Relaxed crystal structures

Rb2KAgF6 (I4/m), relaxed in r2SCAN:
{"group": "I4/m", "cell": {"a": 6.323, "c": 9.213}, "sites": [["Rb", "4d", 0, 0.5, 0.25], ["K", "2a", 0, 0, 0], ["Ag", "2b", 0, 0, 0.5], ["F", "4e", 0, 0, 0.2742], ["F", "8h", 0.2162, 0.3359, 0]]}

KAgF3 (R-3c), relaxed in r2SCAN:
{"group": "R-3c", "cell": {"a": 6.115, "c": 14.683}, "sites": [["K", "6a", 0, 0, 0.25], ["Ag", "6b", 0, 0, 0], ["F", "18e", 0.45, 0, 0.25]]}

K2AgF4 (Cmce), relaxed in r2SCAN:
{"group": "Cmce", "cell": {"a": 12.942, "b": 6.227, "c": 6.227}, "sites": [["Ag", "4a", 0, 0, 0], ["K", "8d", 0.3612, 0, 0], ["F", "8d", 0.1648, 0, 0], ["F", "8f", 0, 0.2376, 0.2375]]}

K2AgCuF6 (P4/mbm), relaxed in r2SCAN:
{"group": "P4/mbm", "cell": {"a": 5.924, "c": 8.492}, "sites": [["Cu", "2d", 0, 0.5, 0], ["Ag", "2c", 0, 0.5, 0.5], ["K", "4e", 0, 0, 0.2325], ["F", "4g", 0.2284, 0.7284, 0], ["F", "4h", 0.2503, 0.7503, 0.5], ["F", "4f", 0, 0.5, 0.2209]]}

K2AgCuF6 (P4/mmm), relaxed in r2SCAN:
{"group": "P4/mmm", "cell": {"a": 5.932, "c": 4.167}, "sites": [["K", "2e", 0, 0.5, 0.5], ["Ag", "1a", 0, 0, 0], ["Cu", "1c", 0.5, 0.5, 0], ["F", "1b", 0, 0, 0.5], ["F", "1d", 0.5, 0.5, 0.5], ["F", "4j", 0.2734, 0.2734, 0]]}
